Relaxed structures: P-3m1 MgO2H2(0001) on F-43m CdTe(111)B

9 cells of MgO2H2(0001) on 4 of CdTe(111)B, with [2-1-10] along [10-1]; the film is strained by −1.4% and −1.4% in the plane and +0.8% along its normal. The learned potential PET-MAD placed the film on the substrate, for up to three pairs of terminations. DFT then relaxed up to 6 Å on each side of the interface, with the rest of the substrate held and the rest of the film rigid, and the same atoms of each slab alone.

The interface (24 Cd, 72 H, 36 Mg, 72 O and 24 Te atoms), relaxed in r2SCAN+rVV10:
228
Lattice="9.2304 0 0 4.6152 7.9938 0 0 0 53.76" pbc="T T F"
Cd 11.536 4.221 7.232
Te 4.873 5.19 7.25
Te 8.969 5.186 7.246
Cd 9.428 7.893 7.231
Cd 13.668 7.9 7.231
Te 2.317 1.34 7.28
Te 6.928 1.641 7.255
Cd 2.31 1.333 10.124
Cd 6.924 1.347 10.078
Cd 4.63 5.322 10.075
Cd 9.219 5.322 10.072
Te 4.615 2.665 11.047
Te 9.23 2.665 11.047
Te 6.923 6.662 11.047
Te 11.538 6.662 11.047
Cd 4.615 2.665 13.873
Cd 9.23 2.665 13.873
Cd 6.923 6.662 13.873
Cd 11.538 6.662 13.873
Te 0 0 14.815
Te 4.615 0 14.815
Te 2.308 3.997 14.815
Te 6.923 3.997 14.815
Cd 0 0 17.641
Cd 4.615 0 17.641
Cd 2.308 3.997 17.641
Cd 6.923 3.997 17.641
Te 2.308 1.332 18.583
Te 6.923 1.332 18.583
Te 4.615 5.329 18.583
Te 9.23 5.329 18.583
Cd 2.308 1.332 21.41
Cd 6.923 1.332 21.41
Cd 4.615 5.329 21.41
Cd 9.23 5.329 21.41
Te 6.925 6.663 22.25
Te 4.61 2.668 22.325
Te 11.538 6.656 22.323
Te 9.227 2.664 22.424
Cd 7.102 6.768 25.016
Cd 4.584 2.644 25.139
Cd 11.498 6.655 25.137
Cd 9.401 2.786 25.26
Te 6.9 4.068 26.083
Te 4.66 7.959 26.061
Te 4.674 0.04 26.195
Te 2.416 4.068 26.299
Cd 5.551 5.91 27.862
H 5.574 2.326 28.602
H 8.722 7.744 28.646
H 11.664 7.739 28.601
H 0.867 0.221 28.7
H 8.674 2.395 28.654
H 2.436 2.478 28.68
H 3.506 4.736 28.691
H 7.498 4.694 28.705
H 10.239 4.953 28.679
O 4.072 5.066 29.409
O 7.085 5.058 29.5
O 5.574 7.683 29.502
O 2.472 2.397 29.639
O 5.569 2.374 29.562
O 8.665 2.39 29.615
O 10.19 5.02 29.637
O 8.646 7.707 29.609
O 11.715 7.713 29.56
Mg 4.035 1.485 30.587
Mg 7.1 1.487 30.588
Mg 5.57 4.104 30.584
Mg 3.986 6.848 30.575
Mg 7.154 6.847 30.604
Mg 10.181 6.828 30.592
Mg 0.956 1.51 30.689
Mg 2.457 4.136 30.715
Mg 8.665 4.148 30.687
O 5.56 5.928 31.53
O 2.49 0.599 31.692
O 5.575 0.608 31.682
O 8.641 0.592 31.671
O 4.041 3.279 31.67
O 7.098 3.269 31.673
O 8.64 5.931 31.692
O 11.739 5.936 31.668
O 10.173 3.261 31.77
H 5.541 5.928 32.491
H 5.556 0.612 32.641
H 8.629 0.554 32.631
H 4.087 3.265 32.63
H 7.079 3.276 32.633
H 11.768 5.99 32.627
H 2.517 0.605 32.652
H 10.141 3.258 32.73
H 8.646 5.941 32.652
H 2.493 2.397 33.265
H 5.586 2.353 33.266
H 8.618 2.354 33.266
H 4.015 5.03 33.266
H 7.115 5.054 33.266
H 10.206 5.059 33.266
H 5.59 7.726 33.266
H 8.656 7.709 33.265
H 11.685 7.745 33.267
O 2.492 2.382 34.226
O 5.569 2.382 34.226
O 8.646 2.382 34.226
O 4.031 5.047 34.226
O 7.108 5.047 34.226
O 10.184 5.047 34.226
O 5.569 7.711 34.226
O 8.646 7.711 34.226
O 11.723 7.711 34.226
Mg 0.954 1.494 35.275
Mg 4.031 1.494 35.275
Mg 7.108 1.494 35.275
Mg 2.492 4.158 35.275
Mg 5.569 4.158 35.275
Mg 8.646 4.158 35.275
Mg 4.031 6.823 35.275
Mg 7.108 6.823 35.275
Mg 10.184 6.823 35.275
O 2.492 0.606 36.325
O 5.569 0.606 36.325
O 8.646 0.606 36.325
O 4.031 3.27 36.325
O 7.108 3.27 36.325
O 10.184 3.27 36.325
O 5.569 5.935 36.325
O 8.646 5.935 36.325
O 11.723 5.935 36.325
H 2.493 0.606 37.289
H 5.57 0.606 37.289
H 8.647 0.606 37.289
H 4.031 3.27 37.289
H 7.108 3.27 37.289
H 10.185 3.27 37.289
H 5.57 5.935 37.289
H 8.646 5.935 37.289
H 11.723 5.935 37.289
H 2.493 2.382 37.873
H 5.57 2.382 37.873
H 8.646 2.382 37.873
H 4.031 5.046 37.873
H 7.108 5.046 37.873
H 10.185 5.046 37.873
H 5.57 7.711 37.873
H 8.646 7.711 37.873
H 11.723 7.711 37.873
O 2.492 2.382 38.837
O 5.569 2.382 38.837
O 8.646 2.382 38.837
O 4.031 5.047 38.837
O 7.108 5.047 38.837
O 10.184 5.047 38.837
O 5.569 7.711 38.837
O 8.646 7.711 38.837
O 11.723 7.711 38.837
Mg 0.954 1.494 39.887
Mg 4.031 1.494 39.887
Mg 7.108 1.494 39.887
Mg 2.492 4.158 39.887
Mg 5.569 4.158 39.887
Mg 8.646 4.158 39.887
Mg 4.031 6.823 39.887
Mg 7.108 6.823 39.887
Mg 10.184 6.823 39.887
O 2.492 0.606 40.936
O 5.569 0.606 40.936
O 8.646 0.606 40.936
O 4.031 3.27 40.936
O 7.108 3.27 40.936
O 10.184 3.27 40.936
O 5.569 5.935 40.936
O 8.646 5.935 40.936
O 11.723 5.935 40.936
H 2.493 0.606 41.9
H 5.57 0.606 41.9
H 8.647 0.606 41.9
H 4.031 3.27 41.9
H 7.108 3.27 41.9
H 10.185 3.27 41.9
H 5.57 5.935 41.9
H 8.646 5.935 41.9
H 11.723 5.935 41.9
H 2.489 2.383 42.527
H 5.566 2.383 42.527
H 8.643 2.383 42.527
H 4.028 5.048 42.527
H 7.104 5.048 42.527
H 10.181 5.048 42.527
H 5.566 7.713 42.527
H 8.643 7.713 42.527
H 11.72 7.713 42.527
O 2.495 2.387 43.486
O 5.572 2.387 43.486
O 8.649 2.387 43.486
O 4.034 5.051 43.486
O 7.111 5.051 43.486
O 10.187 5.051 43.486
O 5.572 7.716 43.486
O 8.649 7.716 43.486
O 11.726 7.716 43.486
Mg 0.956 1.498 44.542
Mg 4.032 1.498 44.542
Mg 7.109 1.498 44.542
Mg 2.494 4.162 44.542
Mg 5.571 4.162 44.542
Mg 8.648 4.162 44.542
Mg 4.032 6.827 44.542
Mg 7.109 6.827 44.542
Mg 10.186 6.827 44.542
O 2.494 0.61 45.576
O 5.571 0.61 45.576
O 8.648 0.61 45.576
O 4.033 3.275 45.576
O 7.109 3.275 45.576
O 10.186 3.275 45.576
O 5.571 5.939 45.576
O 8.648 5.939 45.576
O 11.725 5.939 45.576
H 2.5 0.612 46.531
H 5.577 0.612 46.531
H 8.653 0.612 46.531
H 4.038 3.277 46.531
H 7.115 3.277 46.531
H 10.192 3.277 46.531
H 5.577 5.941 46.531
H 8.653 5.941 46.531
H 11.73 5.941 46.531

The strained slab of P-3m1 MgO2H2(0001) alone (72 H, 36 Mg and 72 O atoms), relaxed in r2SCAN+rVV10:
180
Lattice="9.2304 0 0 4.6152 7.9938 0 0 0 32" pbc="T T F"
H 2.498 2.381 7.046
H 5.575 2.381 7.046
H 8.652 2.381 7.046
H 4.037 5.045 7.046
H 7.114 5.045 7.046
H 10.19 5.045 7.046
H 5.575 7.71 7.046
H 8.652 7.71 7.046
H 11.729 7.71 7.046
O 2.496 2.382 8.001
O 5.573 2.382 8.001
O 8.65 2.382 8.001
O 4.035 5.047 8.001
O 7.112 5.047 8.001
O 10.188 5.047 8.001
O 5.573 7.711 8.001
O 8.65 7.711 8.001
O 11.727 7.711 8.001
Mg 0.958 1.494 9.043
Mg 4.035 1.494 9.043
Mg 7.112 1.494 9.043
Mg 2.496 4.159 9.043
Mg 5.573 4.159 9.043
Mg 8.65 4.159 9.043
Mg 4.035 6.823 9.043
Mg 7.112 6.823 9.043
Mg 10.188 6.823 9.043
O 2.496 0.606 10.094
O 5.573 0.606 10.094
O 8.65 0.606 10.094
O 4.035 3.27 10.094
O 7.112 3.27 10.094
O 10.188 3.27 10.094
O 5.573 5.935 10.094
O 8.65 5.935 10.094
O 11.727 5.935 10.094
H 2.494 0.607 11.055
H 5.571 0.607 11.055
H 8.648 0.607 11.055
H 4.033 3.272 11.055
H 7.11 3.272 11.055
H 10.187 3.272 11.055
H 5.571 5.936 11.055
H 8.648 5.936 11.055
H 11.725 5.936 11.055
H 2.494 2.385 11.683
H 5.57 2.385 11.683
H 8.647 2.385 11.683
H 4.032 5.049 11.683
H 7.109 5.049 11.683
H 10.186 5.049 11.683
H 5.57 7.714 11.683
H 8.647 7.714 11.683
H 11.724 7.714 11.683
O 2.494 2.385 12.643
O 5.571 2.385 12.643
O 8.648 2.385 12.643
O 4.033 5.049 12.643
O 7.109 5.049 12.643
O 10.186 5.049 12.643
O 5.571 7.714 12.643
O 8.648 7.714 12.643
O 11.725 7.714 12.643
Mg 0.956 1.497 13.693
Mg 4.033 1.497 13.693
Mg 7.11 1.497 13.693
Mg 2.494 4.161 13.693
Mg 5.571 4.161 13.693
Mg 8.648 4.161 13.693
Mg 4.033 6.826 13.693
Mg 7.109 6.826 13.693
Mg 10.186 6.826 13.693
O 2.494 0.609 14.742
O 5.571 0.609 14.742
O 8.648 0.609 14.742
O 4.033 3.273 14.742
O 7.109 3.273 14.742
O 10.186 3.273 14.742
O 5.571 5.938 14.742
O 8.648 5.938 14.742
O 11.725 5.938 14.742
H 2.495 0.608 15.706
H 5.572 0.608 15.706
H 8.648 0.608 15.706
H 4.033 3.273 15.706
H 7.11 3.273 15.706
H 10.187 3.273 15.706
H 5.572 5.938 15.706
H 8.648 5.938 15.706
H 11.725 5.938 15.706
H 2.495 2.385 16.291
H 5.572 2.385 16.291
H 8.648 2.385 16.291
H 4.033 5.049 16.291
H 7.11 5.049 16.291
H 10.187 5.049 16.291
H 5.572 7.714 16.291
H 8.648 7.714 16.291
H 11.725 7.714 16.291
O 2.494 2.385 17.255
O 5.571 2.385 17.255
O 8.648 2.385 17.255
O 4.033 5.049 17.255
O 7.109 5.049 17.255
O 10.186 5.049 17.255
O 5.571 7.714 17.255
O 8.648 7.714 17.255
O 11.725 7.714 17.255
Mg 0.956 1.497 18.304
Mg 4.033 1.497 18.304
Mg 7.11 1.497 18.304
Mg 2.494 4.161 18.304
Mg 5.571 4.161 18.304
Mg 8.648 4.161 18.304
Mg 4.033 6.826 18.304
Mg 7.109 6.826 18.304
Mg 10.186 6.826 18.304
O 2.494 0.609 19.354
O 5.571 0.609 19.354
O 8.648 0.609 19.354
O 4.033 3.273 19.354
O 7.109 3.273 19.354
O 10.186 3.273 19.354
O 5.571 5.938 19.354
O 8.648 5.938 19.354
O 11.725 5.938 19.354
H 2.495 0.608 20.318
H 5.572 0.608 20.318
H 8.648 0.608 20.318
H 4.033 3.273 20.318
H 7.11 3.273 20.318
H 10.187 3.273 20.318
H 5.572 5.938 20.318
H 8.648 5.938 20.318
H 11.725 5.938 20.318
H 2.491 2.386 20.945
H 5.568 2.386 20.945
H 8.645 2.386 20.945
H 4.03 5.051 20.945
H 7.106 5.051 20.945
H 10.183 5.051 20.945
H 5.568 7.715 20.945
H 8.645 7.715 20.945
H 11.722 7.715 20.945
O 2.497 2.389 21.903
O 5.574 2.389 21.903
O 8.651 2.389 21.903
O 4.036 5.054 21.903
O 7.112 5.054 21.903
O 10.189 5.054 21.903
O 5.574 7.719 21.903
O 8.651 7.719 21.903
O 11.728 7.719 21.903
Mg 0.958 1.5 22.959
Mg 4.034 1.5 22.959
Mg 7.111 1.5 22.959
Mg 2.496 4.165 22.959
Mg 5.573 4.165 22.959
Mg 8.649 4.165 22.959
Mg 4.034 6.83 22.959
Mg 7.111 6.83 22.959
Mg 10.188 6.83 22.959
O 2.496 0.613 23.994
O 5.573 0.613 23.994
O 8.65 0.613 23.994
O 4.035 3.277 23.994
O 7.111 3.277 23.994
O 10.188 3.277 23.994
O 5.573 5.942 23.994
O 8.65 5.942 23.994
O 11.727 5.942 23.994
H 2.502 0.615 24.948
H 5.579 0.615 24.948
H 8.655 0.615 24.948
H 4.04 3.279 24.948
H 7.117 3.279 24.948
H 10.194 3.279 24.948
H 5.579 5.944 24.948
H 8.655 5.944 24.948
H 11.732 5.944 24.948

The interface (24 Cd, 72 H, 36 Mg, 72 O and 24 Te atoms), relaxed in r2SCAN+rVV10:
228
Lattice="9.2304 0 0 4.6152 7.9938 0 0 0 56" pbc="T T F"
Te 2.314 3.997 6.82
Cd 2.31 1.56 8.508
Cd 4.422 5.212 8.515
Cd 9.438 5.22 8.517
Te 6.926 6.665 9.172
Cd 6.931 1.343 9.624
Te 4.593 2.676 9.834
Te 9.264 2.684 9.832
Te 11.545 6.642 9.831
Cd 4.615 2.665 12.604
Cd 9.23 2.665 12.604
Cd 6.923 6.662 12.604
Cd 11.538 6.662 12.604
Te 0 0 13.546
Te 4.615 0 13.546
Te 2.308 3.997 13.546
Te 6.923 3.997 13.546
Cd 0 0 16.372
Cd 4.615 0 16.372
Cd 2.308 3.997 16.372
Cd 6.923 3.997 16.372
Te 2.308 1.332 17.314
Te 6.923 1.332 17.314
Te 4.615 5.329 17.314
Te 9.23 5.329 17.314
Cd 2.308 1.332 20.14
Cd 6.923 1.332 20.14
Cd 4.615 5.329 20.14
Cd 9.23 5.329 20.14
Te 4.615 2.665 21.082
Te 9.23 2.665 21.082
Te 6.923 6.662 21.082
Te 11.538 6.662 21.082
Cd 4.625 2.652 23.904
Cd 9.211 2.656 23.904
Cd 6.923 6.626 23.902
Cd 11.537 6.649 23.899
Te 2.301 3.962 24.847
Te 6.914 3.977 24.797
Te 4.629 7.984 24.852
Te 9.21 7.982 24.857
Cd 6.899 3.966 27.606
Cd 11.523 4.572 27.598
Cd 9.743 7.655 27.607
Cd 13.31 7.657 27.596
Te 6.913 1.385 28.803
Te 9.136 5.247 28.801
Te 4.67 5.255 28.813
H 2.31 1.194 31.28
H 8.334 1.185 31.299
H 5.392 1.256 31.295
H 3.773 3.908 31.293
H 6.929 3.861 31.288
H 9.949 3.981 31.297
H 8.412 6.502 31.299
H 11.538 6.527 31.283
H 5.312 6.577 31.299
O 2.277 1.217 32.235
O 5.345 1.232 32.249
O 3.796 3.884 32.248
O 6.892 3.882 32.242
O 9.96 3.9 32.249
O 11.508 6.547 32.239
O 8.411 1.216 32.251
O 8.412 6.548 32.253
O 5.344 6.565 32.254
Mg 9.959 2.112 33.246
Mg 3.807 2.111 33.291
Mg 6.883 2.109 33.309
Mg 5.343 4.777 33.26
Mg 8.423 4.777 33.309
Mg 11.498 4.777 33.303
Mg 6.883 7.441 33.297
Mg 9.961 7.44 33.258
Mg 13.036 7.44 33.305
O 0.732 0.346 34.336
O 3.812 0.333 34.335
O 6.875 0.327 34.345
O 2.26 2.992 34.333
O 5.343 3.008 34.338
O 8.43 2.995 34.34
O 3.811 5.66 34.344
O 6.875 5.66 34.341
O 9.963 5.674 34.344
H 3.89 0.288 35.291
H 6.797 0.274 35.301
H 0.736 0.442 35.292
H 2.18 2.939 35.288
H 8.513 2.948 35.296
H 5.339 3.096 35.295
H 3.89 5.612 35.3
H 6.795 5.616 35.297
H 9.967 5.768 35.3
H 2.347 1.176 35.926
H 8.347 1.177 35.926
H 5.349 1.304 35.926
H 3.728 3.842 35.926
H 6.958 3.843 35.926
H 9.964 3.975 35.926
H 8.349 6.507 35.926
H 11.578 6.505 35.926
H 5.343 6.641 35.926
O 2.269 1.222 36.883
O 5.346 1.222 36.883
O 8.422 1.222 36.883
O 3.807 3.886 36.883
O 6.884 3.886 36.883
O 9.961 3.886 36.883
O 5.346 6.551 36.883
O 8.422 6.551 36.883
O 11.499 6.551 36.883
Mg 3.807 2.11 37.932
Mg 6.884 2.11 37.932
Mg 9.961 2.11 37.932
Mg 5.346 4.775 37.932
Mg 8.422 4.775 37.932
Mg 11.499 4.775 37.932
Mg 6.884 7.439 37.932
Mg 9.961 7.439 37.932
Mg 13.038 7.439 37.932
O 0.73 0.333 38.982
O 3.807 0.333 38.982
O 6.884 0.333 38.982
O 2.269 2.998 38.982
O 5.346 2.998 38.982
O 8.423 2.998 38.982
O 3.807 5.663 38.982
O 6.884 5.663 38.982
O 9.961 5.663 38.982
H 0.731 0.333 39.946
H 3.808 0.333 39.946
H 6.885 0.333 39.946
H 2.269 2.998 39.946
H 5.346 2.998 39.946
H 8.423 2.998 39.946
H 3.808 5.663 39.946
H 6.885 5.663 39.946
H 9.961 5.663 39.946
H 2.269 1.222 40.53
H 5.346 1.222 40.53
H 8.423 1.222 40.53
H 3.808 3.886 40.53
H 6.885 3.886 40.53
H 9.961 3.886 40.53
H 5.346 6.551 40.53
H 8.423 6.551 40.53
H 11.5 6.551 40.53
O 2.269 1.222 41.494
O 5.346 1.222 41.494
O 8.422 1.222 41.494
O 3.807 3.886 41.494
O 6.884 3.886 41.494
O 9.961 3.886 41.494
O 5.346 6.551 41.494
O 8.422 6.551 41.494
O 11.499 6.551 41.494
Mg 3.807 2.11 42.544
Mg 6.884 2.11 42.544
Mg 9.961 2.11 42.544
Mg 5.346 4.775 42.544
Mg 8.422 4.775 42.544
Mg 11.499 4.775 42.544
Mg 6.884 7.439 42.544
Mg 9.961 7.439 42.544
Mg 13.038 7.439 42.544
O 0.73 0.333 43.593
O 3.807 0.333 43.593
O 6.884 0.333 43.593
O 2.269 2.998 43.593
O 5.346 2.998 43.593
O 8.423 2.998 43.593
O 3.807 5.663 43.593
O 6.884 5.663 43.593
O 9.961 5.663 43.593
H 0.731 0.333 44.557
H 3.808 0.333 44.557
H 6.885 0.333 44.557
H 2.269 2.998 44.557
H 5.346 2.998 44.557
H 8.423 2.998 44.557
H 3.808 5.663 44.557
H 6.885 5.663 44.557
H 9.961 5.663 44.557
H 2.266 1.22 45.184
H 5.343 1.22 45.184
H 8.419 1.22 45.184
H 3.804 3.885 45.184
H 6.881 3.885 45.184
H 9.958 3.885 45.184
H 5.343 6.55 45.184
H 8.419 6.55 45.184
H 11.496 6.55 45.184
O 2.272 1.217 46.143
O 5.349 1.217 46.143
O 8.425 1.217 46.143
O 3.81 3.882 46.143
O 6.887 3.882 46.143
O 9.964 3.882 46.143
O 5.349 6.546 46.143
O 8.425 6.546 46.143
O 11.502 6.546 46.143
Mg 3.809 2.106 47.199
Mg 6.886 2.106 47.199
Mg 9.963 2.106 47.199
Mg 5.347 4.771 47.199
Mg 8.424 4.771 47.199
Mg 11.501 4.771 47.199
Mg 6.886 7.435 47.199
Mg 9.963 7.435 47.199
Mg 13.039 7.435 47.199
O 0.732 0.329 48.233
O 3.809 0.329 48.233
O 6.886 0.329 48.233
O 2.271 2.994 48.233
O 5.348 2.994 48.233
O 8.424 2.994 48.233
O 3.809 5.658 48.233
O 6.886 5.658 48.233
O 9.963 5.658 48.233
H 0.738 0.327 49.188
H 3.815 0.327 49.188
H 6.892 0.327 49.188
H 2.276 2.992 49.188
H 5.353 2.992 49.188
H 8.43 2.992 49.188
H 3.815 5.656 49.188
H 6.892 5.656 49.188
H 9.968 5.656 49.188
